Relaxed structures from a DFT study of these cases:
- In on Si's site with added H near the interface of SiO2 on Si(001)
- In on Si's site near the interface of SiO2 on Si(001)

They can include metastable forms and reference structures, such as a clean host or a free molecule. Learned potentials proposed many of the starting structures, and made any amorphous part.

A periodic cell (H6InO86Si165, net moment 1 μB), relaxed in r2SCAN:
258
Lattice="12.1738 0 0 0 12.1738 0 -0.3008 0.1299 29.8115" pbc="T T T"
O 0.962 8.337 -0.002
O 5.967 6.083 0.093
Si 9.351 11.251 0.124
O 3.803 1.399 0.205
Si 2.457 8.959 0.4
Si 2.254 0.93 0.534
O 10.403 10.081 0.48
Si 4.48 5.562 0.628
Si 11.726 7.682 0.629
Si 7.104 10.576 0.625
Si 5.284 1.934 0.681
Si 11.897 3.919 0.72
Si 7.456 6.629 0.66
Si 9.551 3.288 0.885
O 9.88 0.297 1.032
Si 2.309 10.992 1.677
Si 3.508 7.348 1.817
Si 6.101 0.092 1.914
Si 1.104 2.445 1.936
Si 7.191 8.598 1.924
Si 10.898 9.433 1.925
Si 8.405 4.976 2.023
Si 12.094 5.874 1.979
Si 4.813 3.746 2.058
Si 9.651 1.405 2.219
Si 4.157 11.577 3.136
Si 5.311 8.023 3.232
Si 0.498 10.432 3.159
Si 2.905 3.157 3.301
Si 1.752 6.655 3.254
Si 9.023 9.104 3.325
Si 7.787 0.705 3.426
Si 11.572 1.8 3.442
Si 6.632 4.3 3.398
Si 10.235 5.569 3.378
Si 3.525 1.237 4.549
Si 1.106 8.565 4.537
Si 5.974 6.191 4.63
Si 4.728 9.82 4.617
Si 10.863 3.694 4.684
Si 2.347 4.931 4.715
Si 8.418 10.975 4.659
Si 12.102 12.126 4.717
Si 7.186 2.5 4.777
Si 9.632 7.357 4.755
Si 1.757 0.63 6.007
Si 5.308 1.86 6.005
Si 0.501 4.325 6.041
Si 4.182 5.548 6.029
Si 7.778 6.748 6.049
Si 11.5 7.992 6.014
Si 2.906 9.177 5.967
Si 6.563 10.392 5.998
Si 10.23 11.574 6.037
Si 9.05 3.086 6.064
Si 5.955 0.05 7.363
Si 9.633 1.242 7.391
Si 1.117 2.472 7.361
Si 4.749 3.696 7.371
Si 8.413 4.914 7.397
Si 12.073 6.155 7.384
Si 3.538 7.371 7.368
Si 7.166 8.578 7.386
Si 10.851 9.78 7.412
Si 2.331 10.991 7.373
Si 7.777 0.667 8.732
Si 11.461 1.867 8.726
Si 2.93 3.104 8.733
Si 6.585 4.284 8.734
Si 10.244 5.543 8.746
Si 1.724 6.744 8.741
Si 8.995 9.167 8.744
Si 4.141 11.617 8.735
Si 5.355 7.962 8.759
Si 0.501 10.428 8.754
Si -0.1 0.087 10.126
Si 3.527 1.281 10.1
Si 7.176 2.484 10.124
Si 10.86 3.694 10.085
Si 2.332 4.915 10.108
Si 5.968 6.101 10.096
Si 9.584 7.338 10.111
Si 1.093 8.575 10.071
Si 4.756 9.809 10.089
Si 8.392 11.014 10.077
Si 11.43 7.963 11.423
Si 2.917 9.184 11.415
Si 10.21 11.638 11.43
Si 1.715 0.72 11.508
Si 5.333 1.888 11.485
Si 9.023 3.123 11.451
Si 0.519 4.274 11.464
Si 4.16 5.507 11.485
Si 7.769 6.704 11.506
Si 6.569 10.427 11.456
Si 12.035 6.113 12.71
Si 3.596 7.393 12.738
Si 5.961 0.072 12.839
Si 9.616 1.299 12.79
Si 7.153 8.586 12.785
Si 10.806 9.798 12.753
Si 2.303 11.001 12.759
Si 4.709 3.683 12.899
Si 8.382 4.874 12.904
Si 1.135 2.526 12.963
Si 8.967 9.225 14.111
Si 0.45 10.432 14.085
Si 4.108 11.557 14.136
Si 7.793 0.773 14.174
Si 11.397 1.884 14.205
Si 10.304 5.546 14.154
Si 5.333 8.018 14.178
Si 6.521 4.248 14.283
Si 2.983 3.068 14.427
In 1.733 6.685 14.384
Si 9.714 7.434 15.413
Si 8.356 11.082 15.435
Si 5.988 6.212 15.475
Si 12.003 12.178 15.488
Si 3.559 1.101 15.62
Si 10.715 3.68 15.559
Si 1.01 8.767 15.605
Si 4.712 9.807 15.583
Si 7.056 2.406 15.76
Si 2.603 4.874 15.94
O 11.903 3.771 16.69
Si 7.94 6.636 16.655
Si 1.741 0.216 16.838
Si 6.426 10.94 16.764
Si 10.227 11.381 16.812
Si 8.76 3.583 16.888
Si 11.258 8.485 16.864
Si 2.768 9.498 16.932
Si 5.496 1.026 16.995
Si 4.468 5.632 17.143
O 8.237 5.116 17.182
O 10.608 9.885 17.404
Si 0.915 4.554 17.502
O 2.34 10.988 17.485
H 5.096 4.527 17.931
O 7.796 7.671 17.904
H 9.962 0.107 17.963
O 1.209 1.075 18.113
O 11.588 7.62 18.192
O 3.045 8.489 18.214
O 6.926 10.224 18.169
O 9.207 3.109 18.392
Si 4.167 7.4 18.703
O 1.409 3.619 18.752
Si 11.925 6.148 18.77
Si 7.037 8.748 18.829
O 10.489 5.406 18.976
O 5.525 8.224 19.036
Si 1.701 2.118 19.24
Si 4.737 1.223 19.258
O 3.293 1.956 19.439
Si 9.739 4.103 19.571
O 4.575 11.884 19.873
O 5.763 2.075 20.178
O 0.522 6.356 20.168
O 3.755 6.772 20.169
O 7.87 8.846 20.204
O 10.818 3.284 20.423
O 8.5 4.638 20.447
H 2.251 11.047 20.515
O 0.856 1.823 20.589
O 6.124 5.73 20.757
O 8.111 1.52 21.135
Si 3.578 11.332 21.056
O 10.651 0.79 21.23
Si 11.579 2.125 21.229
H 2.45 8.011 21.197
O 8.703 11.159 21.151
Si 4.759 6.34 21.389
Si 6.64 2.042 21.534
Si 7.331 4.942 21.496
Si 8.132 9.703 21.549
Si 9.149 0.423 21.707
Si 0.568 6.946 21.662
O 4.189 9.985 21.709
O 1.734 8.048 21.839
O 11.333 7.643 22.03
O 6.767 3.549 22.105
O 3.469 0.293 22.208
O 4.051 5.199 22.285
O 5.137 7.639 22.264
O 6.729 9.808 22.332
O 9.214 9.035 22.523
O 0.775 5.667 22.636
Si 5.261 9.208 22.622
O 5.948 1.103 22.671
O 11.783 2.664 22.738
O 7.813 5.869 22.739
Si 4.411 1.123 23.217
O 3.929 2.659 23.158
O 9.979 4.573 23.208
Si 10.419 8.232 23.209
O 9.026 0.496 23.321
Si 3.901 4.21 23.558
Si 11.009 3.519 23.867
Si 8.97 5.663 23.852
O 9.771 7.04 24.106
Si 1.095 5.299 24.165
O 11.316 9.148 24.207
O 5.002 9.413 24.216
O 2.474 4.485 24.251
O 11.322 0.243 24.456
Si 9.871 0.934 24.616
O 4.293 0.457 24.698
O -0.076 4.33 24.748
O 5.056 4.503 24.664
O 10.106 2.525 24.763
O 1.184 6.659 25.018
O 1.732 11.998 24.953
O 4.803 7.042 25.151
O 8.379 5.129 25.251
Si 5.448 8.488 25.473
O 7.077 8.471 25.613
Si 0.251 12.153 25.592
Si 11.202 9.374 25.816
Si 3.119 12.279 25.758
O 9.109 0.456 25.933
Si 4.944 5.598 25.853
O 9.608 9.424 26.081
O -0.215 10.744 26.283
Si 1.139 7.372 26.463
O 2.279 8.522 26.5
O 0.333 1.313 26.551
O 11.882 8.127 26.616
Si 8.093 9.263 26.606
O 2.928 1.393 26.736
Si 7.75 5.071 26.731
O 3.336 11.004 26.725
O 3.671 5.218 26.752
O 6.272 5.721 26.756
O 7.472 10.75 26.792
O 4.836 8.964 26.9
O 7.477 3.542 27.166
Si 8.282 12.093 27.186
Si 3.338 9.48 27.256
Si 1.567 1.922 27.45
O 1.745 3.542 27.616
O 1.39 6.205 27.581
O 7.258 1.027 27.748
O 8.727 5.877 27.749
Si 2.474 4.998 27.802
O 8.188 8.484 28.019
Si 7.278 2.511 28.387
O 9.313 11.729 28.375
Si 8.738 7.155 28.781
O 3.017 9.394 28.844
O 1.265 1.203 28.875
H -0.177 4.295 29.124
O 5.881 2.618 29.22
H 6.027 10.493 29.185
O 8.547 2.785 29.345
O 3.157 5.157 29.265
O 10.267 7.418 29.318

A periodic cell (H6InO86Si165, charge -1), relaxed in r2SCAN:
258
Lattice="12.1738 0 0 0 12.1738 0 -0.3008 0.1299 29.8115" pbc="T T T"
O 0.978 8.327 -0.003
O 5.982 6.068 0.098
Si 9.368 11.248 0.114
O 3.82 1.389 0.203
Si 2.472 8.95 0.407
Si 2.271 0.923 0.539
O 10.432 10.092 0.478
Si 4.494 5.552 0.641
Si 11.739 7.677 0.633
Si 7.124 10.565 0.631
Si 5.297 1.923 0.698
Si 11.919 3.91 0.73
Si 7.468 6.617 0.673
Si 9.571 3.287 0.893
O 9.887 0.31 1.004
Si 2.33 10.983 1.68
Si 3.528 7.34 1.826
Si 6.122 0.08 1.922
Si 1.127 2.434 1.946
Si 7.211 8.587 1.932
Si 10.919 9.431 1.924
Si 8.424 4.967 2.034
Si 12.113 5.869 1.982
Si 4.83 3.736 2.071
Si 9.671 1.396 2.217
Si 4.18 11.561 3.145
Si 5.334 8.009 3.244
Si 0.524 10.416 3.166
Si 2.928 3.14 3.317
Si 1.775 6.64 3.262
Si 9.049 9.09 3.327
Si 7.814 0.689 3.431
Si 11.593 1.78 3.445
Si 6.654 4.286 3.408
Si 10.259 5.555 3.386
Si 1.132 8.548 4.546
Si 3.553 1.22 4.563
Si 6 6.178 4.644
Si 4.754 9.806 4.628
Si 10.889 3.676 4.689
Si 2.374 4.916 4.726
Si 8.447 10.958 4.663
Si -0.041 12.109 4.722
Si 7.215 2.484 4.784
Si 9.661 7.343 4.76
Si 1.787 0.608 6.02
Si 5.341 1.842 6.016
Si 0.529 4.304 6.049
Si 4.21 5.529 6.044
Si 11.53 7.969 6.024
Si 2.936 9.155 5.978
Si 6.597 10.373 6.005
Si 10.266 11.549 6.041
Si 9.079 3.067 6.072
Si 7.809 6.735 6.059
Si 5.995 0.031 7.372
Si 9.672 1.218 7.39
Si 1.149 2.453 7.372
Si 4.783 3.675 7.388
Si 8.446 4.897 7.405
Si -0.067 6.132 7.395
Si 3.572 7.352 7.384
Si 7.202 8.564 7.4
Si 10.885 9.755 7.421
Si 2.363 10.966 7.386
Si 7.829 0.64 8.738
Si 11.493 1.84 8.733
Si 6.622 4.266 8.749
Si 4.184 11.588 8.739
Si 2.958 3.084 8.75
Si 10.276 5.519 8.752
Si 1.757 6.721 8.755
Si 5.395 7.94 8.769
Si 9.035 9.149 8.76
Si 0.538 10.389 8.768
Si -0.066 0.052 10.126
Si 3.561 1.248 10.099
Si 7.238 2.458 10.124
Si 10.896 3.668 10.092
Si 2.37 4.899 10.13
Si 6.006 6.081 10.117
Si 9.628 7.315 10.12
Si 1.131 8.542 10.104
Si 4.797 9.785 10.102
Si 8.445 10.999 10.103
Si 11.461 7.921 11.443
Si 2.977 9.143 11.426
Si 1.752 0.66 11.504
Si 5.388 1.849 11.455
Si 9.067 3.106 11.479
Si 0.542 4.259 11.466
Si 4.197 5.502 11.505
Si 7.82 6.678 11.511
Si 6.623 10.394 11.464
Si 10.268 11.626 11.467
Si 9.69 1.302 12.838
Si -0.123 6.072 12.752
Si 3.627 7.375 12.799
Si 7.231 8.558 12.8
Si 10.861 9.768 12.775
Si 2.342 10.946 12.777
Si 6 12.22 12.829
Si 1.182 2.487 12.918
Si 4.789 3.641 12.858
Si 8.422 4.86 12.94
Si 9.026 9.211 14.127
Si 0.505 10.35 14.118
Si 4.16 11.509 14.134
Si 7.826 0.758 14.161
Si 10.329 5.52 14.189
Si 5.417 7.98 14.154
Si 11.496 1.909 14.25
Si 3.064 2.972 14.318
Si 6.558 4.218 14.286
In 1.748 6.658 14.364
Si 8.364 11.076 15.43
Si 5.982 6.163 15.496
Si 9.746 7.427 15.463
Si -0.099 12.152 15.454
Si 3.611 1.064 15.606
Si 4.766 9.747 15.564
Si 10.954 3.74 15.651
Si 0.985 8.681 15.696
Si 7.159 2.4 15.76
Si 2.615 4.725 15.791
Si 7.954 6.597 16.646
Si 1.802 0.124 16.83
Si 6.436 10.916 16.776
Si 10.244 11.471 16.752
Si 8.916 3.566 16.892
Si 2.815 9.412 16.883
Si 5.542 1.043 17
Si 0.712 4.305 17.011
Si 11.205 8.547 16.974
O 8.322 5.077 17.144
Si 4.407 5.527 17.114
O 10.586 9.998 17.395
O 2.451 10.914 17.436
O 0.399 5.796 17.609
H 9.988 0.253 17.864
H 5.082 4.449 17.904
O 7.827 7.611 17.925
O 1.238 0.83 18.189
O 3.078 8.435 18.197
O 6.9 10.162 18.18
O 9.248 3.108 18.438
O 0.935 3.404 18.372
O 11.321 7.86 18.457
Si 4.157 7.312 18.675
Si 7.034 8.681 18.825
Si 11.719 6.355 18.855
O 10.388 5.469 19.034
O 5.539 8.102 19.024
Si 1.562 2.111 19.1
Si 4.601 1.363 19.199
O 3.182 2.201 19.259
Si 9.687 4.141 19.614
O 4.342 12.042 19.827
O 5.614 2.159 20.195
O 0.444 6.334 20.184
O 3.714 6.726 20.158
O 7.851 8.818 20.215
O 0.8 1.921 20.522
O 10.766 3.396 20.528
O 8.41 4.623 20.459
H 2.145 11.005 20.584
O 6.075 5.728 20.812
O 7.995 1.481 21.08
H 2.421 7.96 21.12
O 8.703 11.154 21.146
Si 3.47 11.396 21.053
O 10.586 0.86 21.174
Si 11.54 2.179 21.219
Si 4.706 6.359 21.402
Si 6.544 2.041 21.51
Si 7.273 4.925 21.536
Si 8.128 9.696 21.539
Si 9.095 0.449 21.663
Si 0.554 6.933 21.671
O 4.219 10.105 21.686
O 1.738 8.023 21.797
O 6.722 3.523 22.139
O 11.335 7.642 22.067
O 3.337 0.346 22.219
O 5.06 7.697 22.228
O 4.007 5.239 22.334
O 6.733 9.806 22.338
O 9.212 9.039 22.523
O 5.857 1.075 22.631
O 0.781 5.66 22.65
Si 5.239 9.259 22.597
O 11.775 2.639 22.756
O 7.782 5.844 22.774
Si 4.334 1.133 23.209
O 3.895 2.682 23.184
O 9.975 4.575 23.215
Si 10.404 8.236 23.227
O 9.003 0.552 23.281
Si 3.879 4.23 23.591
Si 11 3.512 23.874
Si 8.959 5.655 23.866
O 9.745 7.042 24.114
Si 1.078 5.302 24.186
O 11.299 9.149 24.23
O 4.979 9.436 24.198
O 2.46 4.5 24.306
O 11.284 0.238 24.466
Si 9.836 0.942 24.6
O 4.25 0.448 24.684
O 5.047 4.508 24.687
O 10.091 2.528 24.776
O -0.09 4.325 24.758
O 1.14 6.668 25.032
O 1.693 11.998 24.959
O 4.806 7.052 25.136
O 8.39 5.115 25.27
Si 5.435 8.508 25.45
O 7.063 8.491 25.599
Si 0.217 12.163 25.604
Si 11.183 9.381 25.838
Si 3.086 12.276 25.755
O 9.056 0.445 25.901
Si 4.947 5.619 25.862
O 9.588 9.431 26.094
O -0.242 10.756 26.303
Si 1.12 7.377 26.481
O 2.265 8.522 26.502
O 0.314 1.324 26.561
O 11.867 8.14 26.643
Si 8.073 9.262 26.616
O 2.91 1.396 26.725
Si 7.75 5.072 26.746
O 3.307 11.005 26.725
O 3.677 5.255 26.772
O 6.282 5.744 26.755
O 7.451 10.747 26.815
O 4.822 8.977 26.879
O 7.458 3.547 27.18
Si 8.272 12.09 27.187
Si 3.326 9.48 27.255
Si 1.559 1.929 27.454
O 1.752 3.55 27.613
O 1.384 6.208 27.592
O 7.265 1.03 27.763
Si 2.477 5.008 27.815
O 8.735 5.868 27.762
O 8.172 8.464 28.016
Si 7.286 2.514 28.404
O 9.323 11.721 28.358
Si 8.743 7.149 28.793
O 3.025 9.384 28.843
O 1.275 1.208 28.879
H -0.158 4.28 29.131
O 5.893 2.616 29.239
H 6.043 10.479 29.194
O 8.565 2.796 29.344
O 3.16 5.154 29.278
O 10.274 7.423 29.318

A periodic cell (H6InO86Si165, charge -1), relaxed in r2SCAN:
258
Lattice="12.1738 0 0 0 12.1738 0 -0.3008 0.1299 29.8115" pbc="T T T"
O 5.984 6.08 0.087
Si 9.379 11.251 0.118
O 3.82 1.401 0.19
Si 2.471 8.954 0.401
Si 2.273 0.93 0.533
O 10.448 10.098 0.477
Si 4.494 5.562 0.625
Si 11.741 7.679 0.627
Si 7.135 10.574 0.632
Si 5.295 1.937 0.688
Si 11.928 3.921 0.72
Si 7.47 6.631 0.663
Si 9.578 3.299 0.883
O 9.904 0.322 0.994
Si 2.343 10.991 1.672
Si 3.537 7.35 1.817
Si 6.132 0.097 1.911
Si 1.141 2.45 1.936
Si 7.222 8.597 1.929
Si 10.933 9.435 1.922
Si 8.438 4.985 2.023
Si 12.128 5.876 1.976
Si 4.838 3.751 2.061
Si 9.687 1.409 2.205
Si 4.195 11.575 3.135
Si 5.344 8.023 3.236
Si 0.541 10.426 3.158
Si 2.94 3.157 3.308
Si 1.789 6.653 3.256
Si 9.063 9.104 3.321
Si 7.828 0.707 3.416
Si 11.609 1.797 3.433
Si 6.667 4.304 3.394
Si 10.274 5.571 3.377
Si 1.155 8.564 4.54
Si 3.574 1.237 4.55
Si 6.022 6.197 4.635
Si 4.774 9.823 4.619
Si 8.468 10.978 4.65
Si 10.914 3.695 4.677
Si 2.397 4.934 4.719
Si -0.017 12.127 4.708
Si 7.239 2.505 4.768
Si 9.685 7.362 4.753
Si 1.811 0.627 6.007
Si 5.366 1.864 5.999
Si 0.555 4.323 6.04
Si 4.236 5.55 6.036
Si 7.835 6.756 6.049
Si 11.554 7.99 6.018
Si 2.958 9.176 5.971
Si 6.62 10.395 5.992
Si 10.291 11.568 6.024
Si 9.105 3.089 6.055
Si 6.024 0.058 7.354
Si 9.708 1.241 7.368
Si 1.185 2.473 7.36
Si 4.819 3.698 7.375
Si 8.481 4.918 7.389
Si -0.035 6.153 7.385
Si 3.602 7.376 7.377
Si 7.236 8.591 7.387
Si 10.915 9.783 7.412
Si 2.389 10.99 7.377
Si 7.866 0.664 8.709
Si 11.529 1.862 8.716
Si 2.997 3.108 8.737
Si 6.663 4.286 8.732
Si 10.311 5.538 8.741
Si 1.787 6.745 8.747
Si 4.214 11.621 8.722
Si 5.431 7.971 8.753
Si 9.068 9.179 8.753
Si 0.565 10.419 8.763
Si -0.028 0.088 10.124
Si 3.603 1.279 10.093
Si 7.289 2.475 10.1
Si 10.94 3.686 10.077
Si 2.407 4.921 10.118
Si 6.052 6.11 10.09
Si 9.67 7.34 10.103
Si 1.162 8.57 10.092
Si 4.839 9.825 10.08
Si 8.486 11.041 10.09
Si 5.45 1.866 11.434
Si 11.496 7.944 11.437
Si 3.017 9.188 11.395
Si 6.662 10.443 11.444
Si 1.789 0.712 11.503
Si 9.116 3.114 11.462
Si 0.582 4.274 11.457
Si 4.247 5.532 11.47
Si 7.864 6.705 11.488
Si 10.303 11.669 11.466
Si -0.079 6.087 12.739
Si 3.69 7.417 12.746
Si 6.055 0.082 12.843
Si 4.855 3.67 12.809
Si 7.285 8.604 12.755
Si 10.895 9.803 12.758
Si 2.391 10.993 12.751
Si 9.738 1.337 12.866
Si 1.227 2.53 12.947
Si 8.47 4.873 12.898
Si 5.474 8.043 14.098
Si 9.056 9.255 14.112
Si 0.549 10.403 14.075
Si 4.191 11.563 14.131
Si 7.88 0.783 14.207
Si 6.614 4.241 14.244
Si 10.361 5.526 14.16
Si 11.541 1.936 14.306
Si 3.152 3.032 14.291
In 1.824 6.686 14.3
Si 6.12 6.235 15.392
Si 9.803 7.445 15.39
Si 4.829 9.789 15.534
Si 8.419 11.089 15.485
Si -0.074 12.142 15.484
Si 3.612 1.11 15.61
Si 1.085 8.721 15.596
Si 10.901 3.776 15.685
Si 2.851 4.871 15.723
Si 7.142 2.438 15.775
Si 8.032 6.656 16.609
Si 1.833 0.113 16.843
Si 2.891 9.412 16.833
Si 6.454 10.97 16.795
Si 10.327 11.354 16.819
Si 8.873 3.61 16.91
O 1.822 4.269 16.853
Si 11.34 8.448 16.85
Si 5.512 1.095 17.026
Si 4.632 5.601 17.049
O 8.342 5.145 17.17
Si 0.324 4.302 17.428
O 10.703 9.855 17.408
O 2.526 10.905 17.404
H 5.279 4.491 17.817
O 7.826 7.704 17.845
H 10.099 0.081 17.98
O 3.14 8.406 18.126
O 1.253 0.727 18.24
O 11.584 7.544 18.185
O 6.882 10.22 18.211
O 9.223 3.127 18.445
O 0.482 3.17 18.599
Si 4.237 7.315 18.639
Si 11.762 6.061 18.794
Si 7.055 8.726 18.815
O 5.574 8.135 19.078
Si 4.486 1.427 19.218
Si 1.425 2.004 19.194
O 10.297 5.486 19.21
O 3.046 2.25 19.287
Si 9.627 4.096 19.688
O 4.244 12.093 19.819
O 0.49 6.211 20.132
O 3.717 6.685 20.078
O 5.505 2.207 20.224
O 7.913 8.824 20.18
O 8.317 4.518 20.509
O 0.735 1.729 20.642
O 10.688 3.311 20.593
H 2.126 10.916 20.59
O 6.033 5.711 20.838
H 2.401 7.882 20.998
Si 3.432 11.379 21.049
O 7.906 1.495 21.094
O 10.489 0.802 21.243
O 8.565 11.168 21.198
Si 11.471 2.096 21.288
Si 4.638 6.325 21.378
Si 6.451 2.045 21.526
Si 8.122 9.658 21.544
Si 7.204 4.892 21.583
Si 0.557 6.856 21.607
Si 8.982 0.452 21.711
O 1.755 7.935 21.713
O 4.269 10.132 21.656
O 11.354 7.602 22.005
O 3.256 0.308 22.229
O 6.62 3.509 22.203
O 4.932 7.664 22.221
O 3.921 5.197 22.291
O 6.738 9.635 22.361
O 9.274 9.053 22.478
O 5.778 1.038 22.616
O 0.752 5.617 22.636
Si 5.203 9.212 22.585
O 11.728 2.593 22.809
O 7.742 5.827 22.794
Si 4.261 1.103 23.205
O 3.829 2.654 23.18
O 9.943 4.553 23.206
Si 10.44 8.21 23.176
O 8.898 0.588 23.327
Si 3.825 4.208 23.57
Si 10.957 3.502 23.898
Si 8.947 5.65 23.857
O 9.751 7.031 24.062
Si 1.042 5.289 24.18
O 11.328 9.111 24.198
O 4.937 9.416 24.183
O 2.42 4.481 24.311
O 11.214 0.241 24.475
Si 9.773 0.959 24.624
O 5.009 4.506 24.646
O 4.201 0.425 24.681
O 10.04 2.541 24.816
O -0.133 4.33 24.769
O 1.638 12.006 24.946
O 1.116 6.664 25.011
O 4.784 7.041 25.14
O 8.403 5.129 25.277
Si 5.406 8.501 25.439
O 7.034 8.487 25.586
Si 0.164 12.162 25.598
Si 3.031 12.267 25.747
Si 4.927 5.597 25.841
Si 11.166 9.361 25.8
O 9.01 0.461 25.931
O 9.566 9.42 26.025
O 11.898 10.74 26.28
Si 1.094 7.364 26.464
O 2.239 8.508 26.495
O 0.271 1.314 26.57
O 11.839 8.125 26.627
Si 8.063 9.251 26.586
O 2.87 1.39 26.714
Si 7.743 5.052 26.74
O 6.266 5.703 26.73
O 3.249 10.997 26.716
O 3.662 5.226 26.757
O 7.438 10.731 26.818
O 4.796 8.985 26.864
O 7.467 3.519 27.16
Si 3.297 9.473 27.243
Si 8.245 12.076 27.21
Si 1.525 1.922 27.453
O 1.73 3.541 27.617
O 1.366 6.194 27.573
O 7.241 1.008 27.81
Si 2.463 4.998 27.805
O 8.713 5.845 27.776
O 8.193 8.451 27.981
Si 7.282 2.512 28.405
O 9.319 11.705 28.357
Si 8.743 7.144 28.783
O 3.017 9.379 28.834
O 1.261 1.201 28.881
H -0.152 4.299 29.122
O 5.887 2.645 29.233
H 6.061 10.485 29.192
O 8.561 2.805 29.341
O 3.154 5.165 29.264
O 10.273 7.416 29.315
O 0.676 8.462 29.802
